Relaxed structures: amorphous SiO2/HfO2 with an oxide layer of 75% Ac and 25% Zr

Each slab has the added oxide between SiO2 below and HfO2 above. Learned potentials melted, quenched and relaxed it. DFT then relaxed only its middle, for up to 12 steps.

A slab (Ac6Hf24O109Si24Zr2), relaxed in r2SCAN:
165
Lattice="10.5 0 0 0 10.5 0 0 0 30" pbc="T T F"
O 4.412 6.795 5.399
O 7.144 5.593 5.5
O 6.762 8.245 5.538
O 9.366 8.758 5.547
O 7.743 0.365 5.732
O 1.712 7.989 5.729
O 1.966 5.513 5.934
Si 6.051 6.814 5.913
O 9.973 4.476 5.981
Si 2.872 6.86 6.119
Si 7.913 9.271 6.127
O 7.751 3.126 6.277
Si 8.308 4.665 6.303
O 5.55 1.588 6.408
Si 0.274 8.526 6.366
Si 7.18 1.645 6.607
Si 0.908 4.649 6.84
O 0.64 10.018 6.858
O 3.124 0.401 6.959
O 1.903 3.441 7.363
Si 4.538 0.977 7.526
O 5.881 6.712 7.525
O 10.245 7.582 7.566
O 8.402 5.485 7.7
O 3.268 7.054 7.697
Si 1.796 0.036 7.829
O 7.734 9.245 7.776
O 4.245 4.676 7.901
O 7.498 1.3 8.185
O 0.429 5.288 8.273
Si 4.544 6.226 8.283
Si 3.195 3.532 8.375
Si 9.655 6.299 8.351
O 5.365 10.351 8.376
O 4.045 2.17 8.484
O 1.057 1.199 8.723
Si 6.973 10.341 8.734
O 2.264 9.379 8.874
O 2.748 3.909 9.886
O 4.733 6.455 9.885
O 9.539 6.579 9.934
Si 0.57 1.153 10.298
O 7.274 10.062 10.259
Si 2.174 9.208 10.446
O 9.481 0.876 10.524
O 3.706 9.252 10.82
O 1.407 7.824 10.863
O 0.867 2.561 11.012
Si 10.316 7.445 11.108
O 9.505 8.823 11.109
O 1.353 10.457 11.069
O 6.925 5.644 11.211
Si 8.614 10.15 11.158
Si 2.335 3.279 11.33
Si 5.567 6.467 11.324
O 3.418 2.125 11.729
O 5.768 8.072 11.78
Ac 8.845 4.551 12.079
Si 4.601 9.155 12.137
O 10.33 6.538 12.416
O 2.051 4.335 12.479
O 5.089 0.187 12.566
O 4.681 5.841 12.577
O 8.089 10.316 12.649
Si 4.495 1.751 12.903
O 5.556 2.982 13.049
O 3.649 8.594 13.328
O 8.807 2.683 13.493
Ac 2.307 6.394 13.545
O 7.602 5.472 13.993
Zr 5.691 4.737 14.103
Si 8.348 9.982 14.195
O 3.795 1.538 14.337
O 8.724 8.43 14.521
O 9.659 0.372 14.661
Si 9.463 2.053 14.788
O 7.077 10.472 15.057
O 0.38 2.647 15.164
O 3.78 5.027 15.276
O 5.857 6.712 15.336
Ac 4.592 9.817 15.286
Hf 7.814 6.909 15.508
O 0.698 6.314 15.559
O 6.144 3.781 15.897
Ac 2.497 2.821 16.05
O 8.344 2.129 16.076
O 3.273 7.842 16.289
Ac 0.623 9.075 16.335
O 2.544 0.297 16.444
O 8.477 4.768 16.519
Si 7.516 3.457 16.673
Hf 4.412 6.333 16.725
O 6.957 8.595 16.785
Hf 10.365 5.486 17.089
Zr 7.398 0.153 17.152
O 8.966 7.099 17.221
O 5.253 0.52 17.38
O 9.336 10.133 17.47
O 0.662 3.761 17.7
O 7.231 2.889 18.184
Hf 3.326 0.297 18.331
O 6.087 6.358 18.295
O 3.566 6.043 18.491
O 0.828 6.541 18.546
O 2.629 2.26 18.63
Hf 7.479 7.761 18.634
O 1.663 9.479 18.56
O 4.261 9.077 18.939
O 7.26 9.77 19.047
Hf 2.633 7.682 19.258
Hf 0.526 2.983 19.576
O 9.402 1.799 19.701
O 9.494 4.422 19.846
O 9.048 7.569 19.92
Ac 10.091 9.967 19.996
Hf 7.724 2.877 20.118
O 4.387 4.129 20.12
O 4.232 0.844 20.188
Hf 5.151 5.945 20.172
Hf 10.367 6.214 20.325
Hf 5.638 9.839 20.297
Hf 3.377 2.602 20.563
O 6.439 7.891 20.589
O 1.462 1.31 20.691
O 1.59 4.256 20.719
O 3.829 7.319 20.708
O 1.201 7.821 20.747
O 6.812 1.112 20.773
O 6.836 4.556 20.778
O 0.095 2.699 22.379
O 5.342 2.7 22.403
O 0.094 6.197 22.379
O 5.341 6.199 22.402
O 0.094 9.698 22.379
O 5.34 9.699 22.403
O 2.623 2.692 22.588
O 7.869 2.701 22.587
O 2.622 6.194 22.586
O 7.868 6.199 22.587
O 2.623 9.694 22.589
O 7.866 9.7 22.589
Hf 1.509 0.944 22.867
Hf 6.753 0.95 22.884
Hf 1.509 4.443 22.864
Hf 6.753 4.449 22.885
Hf 1.508 7.944 22.864
Hf 6.753 7.948 22.885
Hf 4.089 2.693 23.986
Hf 9.346 2.698 23.967
Hf 4.088 6.193 23.984
Hf 9.346 6.197 23.967
Hf 4.089 9.693 23.986
Hf 9.345 9.698 23.967
O 0.136 0.948 24.335
O 0.139 4.445 24.335
O 0.138 7.949 24.334
O 2.94 0.943 24.407
O 5.384 0.947 24.359
O 8.197 0.951 24.402
O 2.941 4.443 24.402
O 5.384 4.447 24.36
O 8.199 4.45 24.403
O 2.941 7.943 24.402
O 5.384 7.945 24.359
O 8.199 7.948 24.401

A slab (Ac6Hf24O109Si24Zr2), relaxed in r2SCAN:
165
Lattice="10.5 0 0 0 10.5 0 0 0 30" pbc="T T F"
O 4.008 6.889 5.464
O 0.987 2.714 5.602
O 1.86 5.415 5.59
O 1.375 8.033 5.648
O 0.278 0.039 5.794
O 5.607 4.732 5.834
O 6.736 7.254 5.849
O 9.162 8.438 6.002
Si 2.464 6.873 6.061
O 5.872 1.86 6.185
Si 0.933 4.253 6.223
Si 5.41 6.345 6.158
O 9.908 4.815 6.329
Si 0.179 8.973 6.301
O 6.916 9.828 6.447
Si 1.073 1.298 6.453
Si 7.649 8.38 6.639
O 2.594 0.757 6.675
Si 6.163 3.413 6.651
O 7.766 3.491 6.67
Si 6.219 0.589 7.182
Si 8.824 4.387 7.47
O 2.664 7.051 7.681
O 1.383 4.031 7.753
O 5.21 6.527 7.757
O 4.829 0.07 7.878
O 0.377 8.959 7.899
O 0.527 1.597 7.983
Si 3.307 0.58 8.13
O 8.032 5.595 8.149
O 5.564 3.476 8.152
O 7.77 8.082 8.25
O 7.292 1.156 8.294
Si 3.836 6.4 8.608
Si 0.557 3.048 8.732
O 9.531 3.603 8.71
O 3.46 4.846 8.73
O 3.392 2.081 8.752
Si 4.21 3.451 9.016
O 2.446 10.055 9.092
Si 7.878 6.788 9.189
Si 1.067 9.242 9.368
Si 7.335 1.208 9.908
O 3.794 7.192 9.997
O 9.182 6.581 10.105
O 0.977 7.773 10.139
O 1.191 3.057 10.176
O 6.628 6.811 10.216
O 8.38 0.128 10.47
O 7.491 2.775 10.475
O 4.742 3.494 10.565
O 0.629 10.212 10.624
O 5.878 1.077 10.706
Si 10.259 7.244 11.124
Si 5.965 2.646 11.236
Si 3.478 7.735 11.508
O 2.992 9.28 11.571
Si 1.442 2.766 11.771
Si 6.486 7.328 11.764
O 9.563 8.559 11.764
Si 8.472 9.723 11.827
O 7.072 8.852 11.947
Si 1.713 10.264 11.9
O 2.189 1.311 11.955
O 4.957 7.611 12.21
O 10.432 6.23 12.344
O 10.462 2.673 12.421
O 2.36 3.865 12.437
Ac 8.61 4.362 12.479
O 2.618 6.793 12.45
O 6.172 3.214 12.69
O 7.042 6.244 12.772
O 8.503 0.065 13.182
O 1.081 9.82 13.313
Ac 4.237 4.769 13.37
Ac 1.238 7.456 14.326
Ac 10.277 1.38 14.498
O 5.062 0.61 14.629
O 8.822 3.415 14.61
Ac 6.672 9.502 14.585
O 3.806 3.03 15.149
O 3.462 6.325 15.125
Si 4.612 1.718 15.675
O 7.766 5.622 15.76
O 8.436 8.261 15.937
O 8.09 0.513 16.115
O 0.446 3.112 16.103
Hf 9.351 4.389 16.247
O 0.336 5.913 16.248
O 0.531 10.295 16.442
O 2.276 8.407 16.453
O 5.855 2.288 16.568
O 3.503 0.995 16.737
Zr 3.862 7.146 16.837
O 5.727 8.283 16.791
Hf 7.368 6.881 17.122
Ac 2.438 3.412 17.232
Zr 9.29 9.607 17.177
Hf 7.419 1.694 17.606
O 5.522 5.838 17.604
Hf 2.207 10.23 17.574
O 8.614 3.354 17.868
O 2.666 5.946 18
O 8.956 5.912 18.17
Hf 0.585 6.465 18.176
O 3.759 8.734 18.425
O 9.164 0.736 18.508
O 1.413 1.519 18.471
O 10.23 8.25 18.486
O 7.783 8.84 18.451
O 6.24 0.517 18.672
Hf 5.749 9.178 18.929
O 0.74 4.628 19.159
O 3.906 4.048 19.52
Hf 5.547 5.38 19.507
O 1.68 9.896 19.633
O 6.642 7.205 19.711
Hf 0.073 0.955 19.848
O 7.028 4.184 19.828
Hf 8.978 4.401 19.76
O 1.612 6.965 20.055
Hf 8.728 8.034 20.082
Hf 2.453 5.132 20.28
Hf 2.888 8.496 20.27
O 9.867 2.742 20.575
O 9.509 6.266 20.617
O 4.115 6.427 20.619
O 4.666 9.528 20.627
O 9.655 9.741 20.669
O 3.119 1.088 22.276
O 8.37 1.092 22.265
O 3.119 4.588 22.277
O 8.373 4.593 22.262
O 3.115 8.095 22.277
O 8.369 8.102 22.262
O 0.401 1.093 22.468
O 5.647 1.09 22.471
O 0.401 4.59 22.464
O 5.647 4.593 22.463
O 0.398 8.094 22.47
O 5.645 8.093 22.464
Hf 9.787 2.84 22.747
Hf 9.788 6.342 22.746
Hf 4.534 2.84 22.757
Hf 4.533 6.342 22.757
Hf 4.531 9.841 22.76
Hf 9.785 9.844 22.75
Hf 7.123 4.593 23.847
Hf 7.122 8.093 23.849
Hf 1.871 1.089 23.863
Hf 7.125 1.09 23.853
Hf 1.87 4.587 23.86
Hf 1.869 8.091 23.863
O 3.167 2.837 24.233
O 8.418 2.843 24.218
O 3.168 6.34 24.233
O 8.42 6.345 24.215
O 3.167 9.84 24.238
O 8.418 9.844 24.226
O 0.723 2.842 24.284
O 5.978 2.845 24.278
O 0.725 6.339 24.278
O 5.979 6.343 24.277
O 0.723 9.842 24.284
O 5.977 9.839 24.282

A slab (Ac6Hf24O109Si24Zr2), relaxed in r2SCAN:
165
Lattice="10.5 0 0 0 10.5 0 0 0 30" pbc="T T F"
O 7.545 0.778 5.342
O 10.329 0.141 5.458
O 1.851 8.677 5.57
O 4.796 1.503 5.686
O 2.276 0.732 5.836
O 2.401 5.958 5.788
O 6.737 3.185 5.854
Si 8.825 0.057 6.071
Si 6.364 1.635 6.099
O 4.416 7.71 6.071
O 8.548 8.969 6.066
Si 2.773 7.508 6.223
Si 1.202 10.078 6.163
O 2.776 3.269 6.346
O 6.147 5.694 6.266
Si 3.366 1.736 6.453
O 0.393 4.509 6.802
Si 2.027 4.667 6.756
Si 6.69 4.343 6.967
O 9.346 6.672 7.007
Si 5.548 6.995 7.028
Si 8.456 7.984 7.332
O 8.212 4.478 7.509
O 6.854 7.806 7.54
O 8.913 0.657 7.603
Si 9.656 5.201 7.618
O 6.475 1.238 7.681
O 2.497 7.604 7.823
O 0.888 9.844 7.754
O 3.584 1.217 7.969
O 5.593 3.934 8.109
O 2.55 5.073 8.244
O 4.798 6.534 8.388
O 9.142 8.653 8.636
Si 7.773 1.135 8.665
Si 3.217 6.475 8.734
Si 0.05 9.358 9.056
O 10.115 5.268 9.165
Si 4.135 1.224 9.512
O 7.301 10.359 9.586
O 8.243 2.279 9.716
Si 5.49 3.793 9.69
O 5.436 2.161 9.816
O 0.838 8.204 9.925
O 4.636 10.223 9.913
O 6.681 4.651 10.245
O 10.34 10.494 10.192
O 3.057 6.834 10.289
O 4.029 4.268 10.358
O 3.094 1.833 10.639
Si 6.098 9.977 10.605
Si 9.939 5.192 10.751
Si 1.662 7.278 10.924
O 9.97 3.631 11.135
Si 8.651 2.679 11.282
O 0.802 5.948 11.349
O 6.304 8.469 11.268
Si 3.588 3.152 11.516
O 8.811 5.997 11.569
Si 10.081 0.052 11.8
O 6.346 0.329 11.98
O 9.125 1.318 12.059
Ac 6.338 5.684 12.231
O 4.95 3.139 12.352
O 7.68 3.368 12.359
O 1.9 7.968 12.359
O 9.263 9.249 12.408
O 0.944 0.178 12.643
O 2.453 3.504 12.656
Zr 7.266 9.211 12.96
Ac 10.059 6.984 13.463
O 4.052 7.152 13.845
O 7.56 7.332 13.803
Si 2.718 8.037 13.814
Ac 6.336 2.245 14.008
O 2.868 9.643 14.102
Si 1.551 0.153 14.159
Si 2.602 3.122 14.258
O 2.1 1.621 14.506
O 6.694 10.262 14.488
O 1.579 7.476 14.836
O 4.083 3.288 14.883
O 6.489 5.053 14.896
O 1.696 4.188 15.128
O 0.504 10.174 15.267
O 9.565 5.544 15.648
Ac 4.188 5.574 15.771
Hf 7.64 6.409 15.834
O 8.668 8.172 16.015
O 7.204 1.891 16.521
Zr 0.517 4.582 16.711
O 5.899 7.306 16.77
Ac 6.909 9.857 16.758
Ac 0.373 8.462 16.887
O 2.183 6.129 17.09
O 10.313 2.763 17.184
O 7.67 5.982 17.886
Hf 6.667 2.613 18.213
O 9.045 9.892 18.216
O 5.281 4.05 18.269
O 10.48 6.114 18.276
Hf 10.022 1.251 18.403
O 5.373 1.053 18.471
O 1.157 0.132 18.59
O 1.602 4.195 18.751
Hf 6.167 6.995 18.806
Hf 2.234 6.162 19.027
O 6.405 8.909 19.011
O 8.21 3.884 19.083
O 4.263 6.324 19.051
O 8.155 1.368 19.386
Hf 8.978 5.815 19.432
O 1.54 7.965 19.496
O 8.319 7.573 20.015
Hf 8.097 9.56 20.106
O 10.447 2.263 20.188
Hf 4.835 4.393 20.2
Hf 4.861 1.062 20.332
Hf 1.37 9.687 20.326
O 3.47 2.639 20.358
O 6.19 2.743 20.482
Hf 1.628 3.388 20.512
Hf 8.527 2.914 20.704
O 6.407 5.557 20.661
O 3.106 0.016 20.855
O 9.957 4.774 20.9
O 2.855 5.129 20.852
O 9.982 10.206 20.853
O 6.513 0.06 20.974
O 1.266 3.926 22.529
O 4.767 3.926 22.526
O 8.27 3.928 22.524
O 1.259 9.178 22.521
O 4.768 9.176 22.521
O 8.278 9.178 22.521
O 1.266 1.205 22.715
O 4.767 1.201 22.717
O 8.269 1.204 22.712
O 1.265 6.452 22.717
O 4.766 6.451 22.718
O 8.267 6.454 22.713
Hf 3.014 0.09 23.004
Hf 6.52 0.089 23.003
Hf 10.017 0.085 23.006
Hf 3.014 5.337 23.011
Hf 6.517 5.338 23.008
Hf 10.015 5.335 23.009
Hf 1.266 2.671 24.11
Hf 4.768 2.673 24.108
Hf 8.269 2.671 24.106
Hf 1.264 7.924 24.105
Hf 4.767 7.923 24.105
Hf 8.269 7.923 24.104
O 3.017 1.525 24.532
O 6.518 1.524 24.531
O 10.017 1.52 24.534
O 3.017 3.966 24.484
O 6.519 3.966 24.479
O 10.013 3.963 24.482
O 3.015 6.777 24.533
O 6.517 6.776 24.531
O 10.014 6.772 24.533
O 3.013 9.217 24.472
O 6.519 9.216 24.473
O 10.018 9.215 24.484

A slab (Ac6Hf24O109Si24Zr2), relaxed in r2SCAN:
165
Lattice="10.5 0 0 0 10.5 0 0 0 29" pbc="T T F"
O 3.939 5.173 5.082
O 6.318 6.711 5.059
O 8.316 8.392 5.238
O 1.421 1.264 5.313
O 9.181 1.003 5.379
O 1.202 4.577 5.378
O 3.978 0.631 5.514
O 5.67 9.144 5.546
O 0.269 9.429 5.514
O 8.992 4.563 5.576
O 10.44 6.802 5.585
O 6.534 1.057 5.738
Si 5.37 5.598 5.751
Si 6.825 8.054 5.821
Si 0.126 0.5 5.897
O 6.305 4.277 5.907
Si 9.786 8.22 5.944
Si 2.709 4.539 5.97
Si 10.389 5.257 6.058
Si 5.329 0.082 6.188
Si 2.78 1.459 6.182
O 3.137 3.019 6.267
Si 7.97 1.132 6.461
Si 7.769 4.099 6.566
O 8.038 2.604 7.096
O 4.993 6.322 7.152
O 2.613 5.385 7.354
O 7.034 8.044 7.449
O 0.086 0.824 7.509
O 9.595 8.329 7.56
O 8.042 10.459 7.573
O 2.591 0.856 7.683
O 10.423 5.112 7.693
O 5.168 0.045 7.811
O 7.86 4.992 7.915
Si 8.206 8.943 8.138
Si 3.793 6.082 8.195
Si 1.27 0.757 8.61
O 3.297 7.586 8.703
Si 9.235 4.966 8.785
O 4.293 2.263 9.224
O 1.459 9.719 9.206
Si 4.918 0.709 9.269
O 4.26 5.02 9.364
Si 2.843 8.901 9.614
O 1.052 1.909 9.675
O 9.393 6.282 9.723
O 8.115 8.962 9.734
O 9.18 3.727 9.854
O 3.887 10.105 9.874
O 6.167 0.791 10.24
Si 4.192 3.587 10.175
O 2.668 3.62 10.862
Si 1.574 2.457 11.089
O 2.706 8.256 11.073
Si 9.772 6.529 11.264
Si 8.008 8.984 11.353
O 5.116 3.464 11.491
Si 9.273 3.692 11.472
O 0.86 6.485 11.556
O 0.28 3.182 11.836
O 6.543 8.373 11.834
O 9.086 7.835 11.854
O 9.169 5.225 12.083
O 8.285 10.35 12.115
O 1.898 1.343 12.172
Si 1.801 7.652 12.221
Ac 6.418 1.334 12.442
O 8.292 2.888 12.428
O 0.966 8.664 13.067
O 2.919 6.886 13.213
O 6.072 6.076 13.297
Si 6.311 7.665 13.289
Ac 4.015 4.514 13.552
Zr 0.657 1.854 13.781
O 4.933 8.453 13.956
O 2.139 2.994 14.329
O 7.472 8.097 14.322
O 5.948 3.31 14.362
Ac 8.059 4.687 14.492
Si 3.646 7.601 14.509
O 0.967 0.392 14.961
Ac 10.239 8.59 15.036
O 10.233 3.248 15.075
O 5.392 0.712 15.487
O 4.2 6.449 15.505
O 2.578 8.381 15.453
O 1.752 5.589 15.644
O 8.973 6.4 15.939
O 8.626 10.153 16.019
Hf 1.416 3.758 16.13
Zr 5.64 2.574 16.2
O 3.687 3.269 16.228
Ac 6.454 9.163 16.233
Ac 2.8 0.175 16.585
O 7.606 3.165 16.588
Hf 2.68 6.754 17.034
O 0.77 7.317 17.44
O 0.573 9.761 17.52
O 4.33 8.437 17.568
O 1.863 2.196 17.657
O 10.421 4.541 17.775
Hf 9.381 6.515 17.833
O 5.314 4.382 17.866
Hf 9.114 10.311 17.907
O 4.724 1.584 18.008
O 2.486 5 18.122
O 9.876 1.659 18.174
Hf 8.77 3.307 18.213
O 8.721 8.328 18.229
O 7.192 0.328 18.341
Hf 3.618 3.29 18.413
O 7.978 5.302 18.669
O 2.542 7.436 19.234
Hf 0.868 8.606 19.265
O 2.267 10.211 19.359
Hf 1.022 1.401 19.493
O 7.338 2.956 19.541
Hf 6.237 4.831 19.537
Hf 4.257 8.366 19.514
Hf 6.024 1.332 19.554
Hf 1.002 4.761 19.607
O 2.228 3.105 19.939
O 5.136 6.607 19.947
O 10.441 6.592 19.874
O 10.174 3.281 20.038
O 10.171 10.21 19.985
O 4.904 3.197 20.078
O 4.979 10.162 20.076
O 0.946 1.403 21.678
O 6.196 1.403 21.68
O 0.946 4.912 21.676
O 6.196 4.908 21.68
O 0.948 8.41 21.677
O 6.197 8.409 21.679
O 3.669 1.413 21.873
O 8.918 1.414 21.873
O 3.669 4.912 21.874
O 8.917 4.912 21.872
O 3.669 8.412 21.872
O 8.92 8.411 21.873
Hf 4.783 3.163 22.166
Hf 10.032 3.164 22.162
Hf 4.784 6.663 22.163
Hf 10.034 6.662 22.16
Hf 4.784 10.162 22.163
Hf 10.034 10.162 22.161
Hf 2.198 1.409 23.262
Hf 7.449 1.41 23.264
Hf 2.197 4.911 23.262
Hf 7.449 4.911 23.264
Hf 2.198 8.411 23.262
Hf 7.45 8.41 23.263
O 0.906 3.163 23.632
O 6.155 3.161 23.637
O 0.905 6.663 23.634
O 6.155 6.665 23.636
O 0.905 10.162 23.634
O 6.156 10.163 23.635
O 3.346 3.161 23.69
O 8.597 3.163 23.689
O 3.346 6.661 23.687
O 8.597 6.66 23.688
O 3.346 10.161 23.686
O 8.597 10.161 23.686

A slab (Ac6Hf24O109Si24Zr2), relaxed in r2SCAN:
165
Lattice="10.5 0 0 0 10.5 0 0 0 30" pbc="T T F"
O 1.486 5.811 5.432
O 1.448 0.438 5.726
O 2.027 2.975 5.688
O 0.643 8.482 5.789
O 9.312 0.175 6.107
O 3.98 1.221 6.104
Si 1.259 4.335 6.146
O 10.128 4.132 6.185
O 6.756 0.891 6.269
Si 1.515 7.2 6.341
O 5.111 9.277 6.35
Si 0.287 9.986 6.348
Si 2.407 1.551 6.422
O 3.102 7.544 6.555
Si 5.26 0.381 6.674
Si 8.188 0.898 7.081
Si 4.492 8.036 7.233
O 8.543 2.497 7.408
Si 9.067 4.085 7.441
O 7.865 5.227 7.362
O 5.612 6.841 7.429
O 1.867 4.511 7.649
O 0.76 6.857 7.747
O 0.387 9.993 7.971
O 2.063 1.444 8.052
Si 6.961 6.324 8.227
O 5.217 0.581 8.275
O 8.077 10.421 8.426
Si 0.943 5.465 8.569
O 10.018 4.666 8.691
O 7.754 7.709 8.66
O 4.125 8.691 8.69
Si 0.948 0.635 8.973
Si 7.751 9.156 9.378
Si 4.861 9.972 9.383
O 6.662 5.422 9.54
O 10.369 1.712 9.663
O 1.719 5.803 9.91
O 6.287 9.422 10
O 1.492 10.307 10.211
O 8.285 3.368 10.429
O 8.862 9.06 10.552
O 4.091 10.476 10.67
Si 7.092 4.465 10.792
Si 9.717 2.657 10.877
O 2.466 8.034 11.112
Si 2.508 6.435 11.154
O 5.677 3.821 11.317
O 4.031 5.912 11.287
O 0.376 3.703 11.367
Si 1.704 9.408 11.498
O 3.017 3.586 11.914
O 7.632 5.412 11.945
Si 4.412 4.521 12.089
Si 9.298 8.819 12.078
O 9.37 1.791 12.203
O 0.38 8.929 12.248
Si 4.148 10.165 12.279
Si 1.52 4.151 12.436
O 1.696 5.821 12.448
O 2.524 10.253 12.618
O 8.813 7.479 12.766
O 4.586 8.714 12.822
O 4.962 0.787 13.036
O 8.657 9.992 12.99
Si 8.13 6.075 13.333
Si 9.015 1.008 13.576
O 4.571 4.643 13.682
O 1.379 3.654 13.933
O 9.115 5.1 14.097
Ac 6.511 9.203 14.113
O 6.904 6.652 14.211
O 7.621 1.336 14.316
Ac 3.573 2.243 14.381
O 10.222 0.946 14.621
Ac 2.78 7.571 14.858
O 2.156 9.708 15.684
O 5.192 0.363 15.785
O 5.329 3.061 15.919
Ac 10.377 4.249 15.901
O 5.172 8.129 15.851
O 0.668 6.843 16.009
Ac 5.818 5.477 16.096
Hf 6.785 1.715 16.168
O 1.713 2.107 16.201
Zr 0.754 0.315 16.295
O 3.465 6.147 16.597
O 9.776 9.114 16.574
O 8.423 2.813 16.688
O 8.723 6.388 16.755
Si 9.935 7.498 16.777
O 7.387 10.109 16.844
Zr 5.508 9.499 17.243
Ac 3.159 2.6 18.123
O 6.529 1.696 18.22
O 1.522 0.356 18.338
O 1.737 4.615 18.276
O 7.144 7.793 18.438
O 4.338 0.38 18.453
O 9.386 0.894 18.51
O 7.092 4.525 18.458
O 4.517 4.643 18.483
O 9.824 7.682 18.488
O 4.458 8.114 18.544
Hf 8.5 9.5 18.514
O 9.632 4.395 18.594
Hf 3.066 6.125 18.621
O 1.925 7.915 18.602
Hf 8.28 2.759 18.791
Hf 8.325 6.089 18.9
Hf 2.931 9.548 19.167
O 6.784 9.839 19.673
Hf 0.341 0.871 20.049
O 1.534 2.528 19.974
Hf 0.57 4.327 20.028
Hf 5.691 1.064 20.053
Hf 5.721 4.432 20.083
Hf 5.758 7.885 20.112
Hf 0.559 7.778 20.174
O 1.651 6.069 20.324
O 4.375 2.64 20.44
O 6.934 2.718 20.397
O 6.884 6.165 20.382
O 9.522 9.529 20.381
O 9.583 2.604 20.504
O 9.59 6.182 20.539
O 4.344 6.258 20.461
O 1.562 9.633 20.593
O 4.384 9.616 20.64
O 0.229 0.901 22.187
O 5.482 0.892 22.198
O 0.231 4.399 22.19
O 5.486 4.394 22.196
O 0.234 7.895 22.191
O 5.487 7.886 22.201
O 2.956 0.887 22.383
O 8.202 0.902 22.39
O 2.956 4.386 22.384
O 8.204 4.403 22.395
O 2.96 7.885 22.389
O 8.204 7.898 22.394
Hf 4.072 2.638 22.676
Hf 9.318 2.651 22.675
Hf 4.074 6.135 22.679
Hf 9.32 6.15 22.679
Hf 4.072 9.638 22.681
Hf 9.317 9.65 22.674
Hf 1.482 0.889 23.77
Hf 6.734 0.896 23.784
Hf 1.484 4.387 23.774
Hf 6.733 4.397 23.786
Hf 1.484 7.887 23.775
Hf 6.735 7.894 23.788
O 0.19 2.646 24.147
O 0.187 9.65 24.145
O 2.631 2.635 24.197
O 5.439 2.646 24.153
O 7.882 2.648 24.206
O 0.188 6.145 24.152
O 2.629 6.134 24.198
O 5.436 6.138 24.161
O 7.882 6.15 24.212
O 2.627 9.637 24.198
O 5.436 9.644 24.16
O 7.879 9.648 24.203
